Relaxed surfaces of Nb3P (Pm-3n)

Miller indices refer to the conventional cell with roughly a = 5.1 Å. A slab's termination, or an adsorbate's site, needn't be the most stable one. Unless it was free, the lattice is the bulk crystal's, which may come from another functional.

A (110) slab (18 Nb and 6 P atoms), relaxed in r2SCAN with the first 8 atoms held:
24
Lattice="5.0452 0 0 0 7.1351 0 0 0 24.5907" pbc="T T F"
P 2.523 0 10.958
P 0 3.568 10.958
Nb 2.523 4.459 11.849
Nb 0 6.243 11.849
Nb 1.261 1.784 12.741
Nb 3.784 1.784 12.741
Nb 0 4.459 13.633
Nb 2.523 6.243 13.633
P 0 0.149 7.744
P 2.523 3.418 7.744
Nb 2.523 0.76 8.136
Nb 0 2.808 8.136
Nb 1.261 5.351 9.178
Nb 3.784 5.351 9.178
Nb 0 0.999 10.107
Nb 2.523 2.568 10.107
P 2.523 3.578 14.476
P 0 7.125 14.476
Nb 2.523 0.98 15.509
Nb 0 2.588 15.509
Nb 1.261 5.351 16.152
Nb 3.784 5.351 16.152
Nb 0 0.645 17.032
Nb 2.523 2.923 17.032

A (110) slab (36 Nb and 12 P atoms), relaxed in r2SCAN with the first 20 atoms held:
48
Lattice="5.0452 0 0 0 14.2701 0 0 0 25.4826" pbc="T T F"
P 2.523 0 10.958
P 0 3.568 10.958
P 2.523 7.135 10.958
P 0 10.703 10.958
Nb 2.523 4.459 11.849
Nb 0 6.243 11.849
Nb 2.523 11.594 11.849
Nb 0 13.378 11.849
Nb 1.261 1.784 12.741
Nb 3.784 1.784 12.741
Nb 1.261 8.919 12.741
Nb 3.784 8.919 12.741
Nb 0 4.459 13.633
Nb 2.523 6.243 13.633
Nb 0 11.594 13.633
Nb 2.523 13.378 13.633
P 0 0 14.525
P 2.523 3.568 14.525
P 0 7.135 14.525
P 2.523 10.703 14.525
P 0 0.159 7.747
P 2.523 3.41 7.759
Nb 2.523 0.763 8.159
Nb 0 2.809 8.157
Nb 2.523 7.772 8.432
Nb 0 10.063 8.436
Nb 1.286 5.295 9.251
Nb 3.76 5.295 9.251
Nb 1.236 12.55 9.25
Nb 3.809 12.55 9.25
Nb 2.523 9.732 9.947
Nb 0 8.104 9.96
Nb 0 1.007 10.11
Nb 2.523 2.56 10.125
Nb 0 2.583 15.371
Nb 2.523 8.124 15.354
Nb 2.523 0.947 15.527
Nb 0 9.745 15.519
Nb 1.261 12.482 16.18
Nb 3.784 12.482 16.18
Nb 1.263 5.349 16.298
Nb 3.782 5.349 16.298
Nb 0 0.798 17.129
Nb 2.523 9.898 17.135
Nb 2.523 2.939 17.193
Nb 0 7.762 17.191
P 0 3.437 17.765
P 2.523 7.274 17.758

A (210) slab (60 Nb and 20 P atoms), relaxed in r2SCAN:
80
Lattice="5.0452 0 0 0 22.563 0 0 0 26.0615" pbc="T T F"
P 0.03 22.5 7.763
Nb 4.26 5.457 8.19
Nb 4.322 16.824 8.195
Nb 2.553 0.345 8.396
Nb 1.775 5.649 8.367
Nb 2.623 11.602 8.434
Nb 1.825 17.086 8.406
P 2.644 3.206 8.631
Nb 1.31 8.841 8.591
Nb 3.762 8.763 8.589
P 2.678 14.597 8.565
Nb 3.778 20.227 8.62
Nb 1.284 20.282 8.67
Nb 0.06 2.466 8.889
Nb 0.086 13.905 8.959
Nb 0.033 11.347 9.94
P 0.091 6.858 9.994
P 0.089 18.218 10.029
Nb 0.007 0.107 10.274
Nb 2.567 7.2 10.622
Nb 2.548 12.908 10.609
Nb 2.519 1.629 10.735
P 2.552 10.115 10.69
Nb 2.561 18.572 10.679
Nb 1.153 4.465 10.767
Nb 3.673 4.459 10.796
Nb 1.162 15.817 10.763
Nb 3.683 15.799 10.785
P 2.541 21.448 10.843
Nb 0.032 9.066 11.279
Nb 0.021 20.375 11.409
P 0.003 13.468 11.712
P 5.026 2.21 11.912
Nb 0.028 6.793 12.514
Nb 0.021 18.098 12.559
Nb 1.281 11.257 12.919
Nb 3.792 11.273 12.917
Nb 2.491 2.823 13.047
P 2.525 5.628 13.009
Nb 2.558 8.432 12.971
Nb 2.505 14.084 12.96
P 2.524 16.909 13.009
Nb 3.768 -0.001 13.099
Nb 2.543 19.735 13.059
Nb 1.257 22.545 13.101
Nb 5.021 4.463 13.505
Nb 5.028 15.721 13.459
P 0.023 9.046 14.107
P 0 20.351 14.306
Nb 5.029 13.444 14.609
Nb 5.016 2.19 14.739
Nb 1.376 6.796 15.222
P 2.508 12.371 15.175
Nb 1.366 18.021 15.233
P 2.497 1.141 15.329
Nb 3.896 6.791 15.252
Nb 2.529 9.627 15.283
Nb 2.488 15.247 15.341
Nb 3.887 18.002 15.254
Nb 2.482 4.055 15.396
Nb 2.501 20.911 15.41
Nb 5.042 11.149 15.744
P 4.958 4.398 16.024
P 4.961 15.601 15.989
Nb 5.016 22.472 16.078
Nb 4.989 8.789 17.129
Nb 4.964 19.913 17.06
Nb 3.765 13.539 17.348
Nb 3.739 2.416 17.427
Nb 1.287 2.493 17.429
P 2.403 8.049 17.387
Nb 1.271 13.589 17.399
P 2.371 19.223 17.453
Nb 2.494 10.911 17.622
Nb 3.228 16.735 17.613
Nb 2.426 22.217 17.584
Nb 3.273 5.607 17.651
Nb 0.788 5.799 17.829
Nb 0.732 16.992 17.823
P 5.017 11.319 18.255

A (211) slab (30 Nb and 10 P atoms), relaxed in r2SCAN:
40
Lattice="7.1351 0 0 0 8.7386 0 0 0 24.0487" pbc="T T F"
Nb 2.498 3.756 7.601
Nb 4.637 8.126 7.601
Nb 1.943 0.45 7.876
Nb 5.192 4.819 7.876
P 7.08 2.951 8.165
P 0.055 7.32 8.165
Nb 4.335 2.237 8.469
Nb 2.8 6.606 8.469
Nb 6.208 0.75 9.432
Nb 0.928 5.119 9.432
Nb 1.801 2.128 9.905
Nb 5.334 6.497 9.905
P 3.554 4.365 10.007
P 3.582 8.734 10.007
Nb 6.218 3.687 10.529
Nb 0.917 8.056 10.529
Nb 4.446 2.174 11.472
Nb 2.689 6.544 11.472
P 0 1.456 12.024
Nb 1.758 3.641 12.024
P 0 5.826 12.024
Nb 5.377 8.01 12.024
Nb 2.689 0.738 12.577
Nb 4.446 5.108 12.577
Nb 6.218 3.595 13.52
Nb 0.917 7.965 13.52
P 3.554 2.917 14.042
P 3.582 7.287 14.042
Nb 5.334 0.785 14.144
Nb 1.801 5.154 14.144
Nb 0.928 2.163 14.617
Nb 6.208 6.532 14.617
Nb 2.8 0.676 15.58
Nb 4.335 5.046 15.58
P 7.08 4.331 15.884
P 0.055 8.701 15.884
Nb 5.192 2.463 16.173
Nb 1.943 6.832 16.173
Nb 2.498 3.526 16.447
Nb 4.637 7.895 16.447

A (111) slab (48 Nb and 16 P atoms), relaxed in r2SCAN:
64
Lattice="7.1351 0 0 0 12.3583 0 0 0 26.4315" pbc="T T F"
P 0 0.027 7.736
Nb 4.209 0.466 8.238
Nb 1.851 2.272 8.201
Nb 0.589 6.654 8.246
Nb 1.056 9.567 8.222
Nb 4.627 3.404 8.259
Nb 5.471 8.513 8.265
P 0.018 4.104 9.059
P 3.552 10.3 9.08
Nb 1.829 0.095 9.53
Nb 6.129 1.54 9.539
Nb 2.76 4.554 9.532
Nb 2.568 7.682 9.534
Nb 6.321 10.733 9.541
Nb 5.356 6.302 9.556
P 3.566 2.062 10.363
P 0.001 8.239 10.382
Nb 0.903 2.523 11.015
Nb 5.312 4.151 11.023
Nb 0.929 5.689 10.999
Nb 4.45 8.711 11.027
Nb 1.739 10.313 11.02
Nb 4.505 11.872 11.032
P 0 0.001 11.807
P 3.569 6.18 11.81
Nb 2.66 0.505 12.468
Nb 5.365 2.059 12.473
Nb 2.681 3.627 12.462
Nb 6.237 6.683 12.474
Nb 1.799 8.232 12.469
Nb 6.233 9.792 12.471
P 0.004 4.115 13.2
P 3.564 10.303 13.232
Nb 5.337 0.001 13.959
Nb 0.907 1.555 13.964
Nb 4.469 4.626 13.961
Nb 1.769 6.186 13.963
Nb 4.465 7.735 13.958
Nb 0.887 10.791 13.969
P 3.568 2.059 14.624
P 7.134 8.238 14.622
Nb 6.197 2.546 15.4
Nb 1.828 4.105 15.412
Nb 6.252 5.707 15.404
Nb 2.639 8.729 15.432
Nb 5.391 10.267 15.408
Nb 2.664 11.895 15.416
P 3.567 6.179 16.05
P 0.001 12.356 16.068
Nb 4.573 0.519 16.893
Nb 1.738 1.964 16.901
Nb 4.381 3.685 16.891
Nb 0.999 6.736 16.897
Nb 5.347 8.116 16.876
Nb 0.807 9.864 16.9
P 0.016 4.118 17.352
P 3.55 10.314 17.373
Nb 6.494 1.594 18.194
Nb 2.511 4.851 18.209
Nb 5.231 5.905 18.166
Nb 2.978 7.764 18.185
Nb 6.076 11.014 18.173
Nb 1.716 12.146 18.231
P 3.568 2.033 18.696

A (221) slab (84 Nb and 28 P atoms), relaxed in r2SCAN:
112
Lattice="11.2815 0 0 -4.5126 13.5378 0 0 0 26.5522" pbc="T T F"
Nb 5.621 12.522 7.525
Nb 7.802 5.745 7.566
P 1.146 0.229 7.735
Nb 7.754 0.561 8.035
Nb 5.484 7.362 8.051
Nb -2.668 11.219 8.234
Nb -0.371 4.313 8.35
Nb 5.433 4.436 8.27
Nb 3.183 11.177 8.266
P 2.202 4.562 8.521
P -0.124 11.356 8.551
Nb 10.072 1.433 8.715
Nb 7.759 8.283 8.752
Nb 3.392 0.344 8.966
Nb 7.961 3.704 9.033
Nb 1.172 7.126 9.073
Nb 5.705 10.459 9.056
P 5.641 1.864 9.277
P 3.409 8.651 9.289
Nb 1.086 2.259 9.5
Nb -1.198 9.062 9.544
Nb 3.994 5.943 9.823
Nb -1.655 5.983 9.793
Nb 1.746 12.698 9.794
P 6.77 6.039 10.003
Nb -3.936 12.701 9.972
P 4.536 12.777 10.002
Nb 3.384 2.963 10.331
Nb 1.103 9.735 10.301
Nb 7.931 1.7 10.716
Nb 5.661 8.466 10.748
P -1.098 3.406 10.787
Nb 1.072 5.171 10.761
P -3.363 10.148 10.821
Nb -1.204 11.952 10.782
Nb 5.649 3.787 11.142
Nb 3.38 10.559 11.15
Nb 5.095 0.7 11.603
P 2.253 0.769 11.644
Nb 10.706 0.771 11.589
P 0.003 7.546 11.618
Nb 2.83 7.476 11.601
Nb 8.477 7.522 11.563
Nb 7.916 4.509 11.984
Nb 5.643 11.272 12.016
Nb 1.14 3.19 12.402
P 3.379 4.877 12.448
Nb 5.623 6.575 12.443
Nb -1.103 9.965 12.41
Nb 3.351 13.353 12.427
P 1.102 11.649 12.465
Nb -1.13 5.27 12.841
Nb -3.392 12.038 12.879
Nb 3.971 2.263 13.249
Nb 1.697 9.049 13.244
Nb 9.567 2.249 13.303
P 6.769 2.256 13.276
P 4.513 9.025 13.276
Nb 7.329 9.001 13.308
Nb 1.136 6.012 13.673
Nb -1.127 12.78 13.712
Nb 1.116 1.323 14.15
Nb 5.675 4.698 14.125
P 7.923 6.402 14.087
Nb -1.154 8.085 14.143
Nb 3.403 11.475 14.11
P 5.646 13.174 14.104
Nb 3.382 6.778 14.537
Nb 5.622 0.003 14.568
P 0.003 3.743 14.909
Nb 8.442 3.813 14.949
P -2.26 10.505 14.934
Nb 2.831 3.741 14.963
Nb 0.549 10.529 14.99
Nb 6.195 10.574 14.951
Nb 7.889 0.726 15.411
Nb 5.645 7.492 15.403
P 1.106 7.902 15.731
P 3.354 1.107 15.765
Nb 5.606 2.813 15.836
Nb -1.053 6.098 15.77
Nb 3.364 9.584 15.805
Nb -3.329 12.88 15.791
Nb 10.154 1.55 16.221
Nb 7.922 8.315 16.251
P 4.489 5.273 16.55
P 2.256 12.012 16.549
Nb 1.68 5.349 16.581
Nb 5.031 12.108 16.729
Nb 7.279 5.352 16.759
Nb -0.601 12.067 16.76
Nb -1.058 8.989 17.009
Nb 1.17 2.253 17.053
P 7.897 2.648 17.275
P 5.616 9.399 17.263
Nb 5.576 0.808 17.519
Nb 3.321 7.591 17.496
Nb -3.428 10.924 17.48
Nb -1.136 4.168 17.586
Nb 3.466 3.079 17.837
Nb 1.266 9.767 17.8
P -2.132 6.695 18.001
P -4.458 13.488 18.032
Nb 2.627 0.199 18.202
Nb 8.105 0.077 18.282
Nb 0.412 6.831 18.318
Nb 5.842 6.873 18.286
Nb 5.784 3.952 18.517
Nb 3.542 10.688 18.501
P 1.11 4.284 18.818
Nb 3.404 5.528 19.027
Nb 1.223 12.305 18.986

A (321) slab (48 Nb and 16 P atoms), relaxed in r2SCAN with the first 24 atoms held:
64
Lattice="8.7386 0 0 2.9129 10.899 0 0 0 25.5672" pbc="T T F"
Nb 5.098 5.644 11.098
Nb 3.641 8.369 11.098
Nb 8.01 1.946 11.435
Nb 9.467 7.396 11.435
P 5.826 10.12 11.435
P 10.195 10.12 11.435
Nb 5.098 0.973 11.772
Nb 3.641 3.698 11.772
Nb 2.185 1.752 12.446
Nb 9.467 4.476 12.446
Nb 6.554 3.503 12.784
P 2.913 6.228 12.784
P 7.282 6.228 12.784
Nb 8.01 8.953 12.784
Nb 5.098 7.98 13.121
Nb 3.641 10.704 13.121
Nb 6.554 0.584 13.795
Nb 10.923 8.758 13.795
P 4.369 2.335 14.132
P 8.739 2.335 14.132
Nb 5.098 5.06 14.132
Nb 6.554 10.51 14.132
Nb 2.185 4.087 14.469
Nb 9.467 6.812 14.469
Nb 5.214 2.541 7.595
P 4.181 0.129 7.706
Nb 1.967 1.766 7.716
P 3.016 10.86 7.768
Nb 9.532 4.564 7.983
Nb 6.285 5.153 8.368
Nb 8.076 2.585 8.476
Nb 5.19 9.583 8.648
Nb 3.683 4.143 8.741
P 4.361 7.02 8.963
P 8.76 7.023 8.962
Nb 10.769 8.806 8.996
Nb 6.57 0.621 9.092
Nb 3.563 1.434 9.785
Nb 8.029 9.544 9.755
Nb 2.194 5.804 10.021
Nb 0.825 0.341 10.156
P 1.427 3.118 10.156
P 5.819 3.123 10.155
Nb 7.948 4.859 10.356
Nb 6.549 7.607 10.421
Nb 8.003 4.838 15.162
Nb 6.62 7.575 15.199
P 4.385 9.297 15.407
P 8.744 9.331 15.393
Nb 3.615 6.63 15.496
Nb 2.096 1.206 15.562
Nb 6.486 2.89 15.749
Nb 8.055 0.138 15.925
Nb 5.037 0.909 16.358
Nb 3.781 3.653 16.471
P 5.792 5.448 16.602
P 10.185 5.5 16.638
Nb 9.353 2.945 16.672
Nb 10.898 8.292 16.795
Nb 6.577 9.75 17.023
Nb 8.315 7.346 17.234
Nb 4.994 7.809 17.589
Nb 3.978 10.458 17.723
Nb 9.308 9.846 17.942
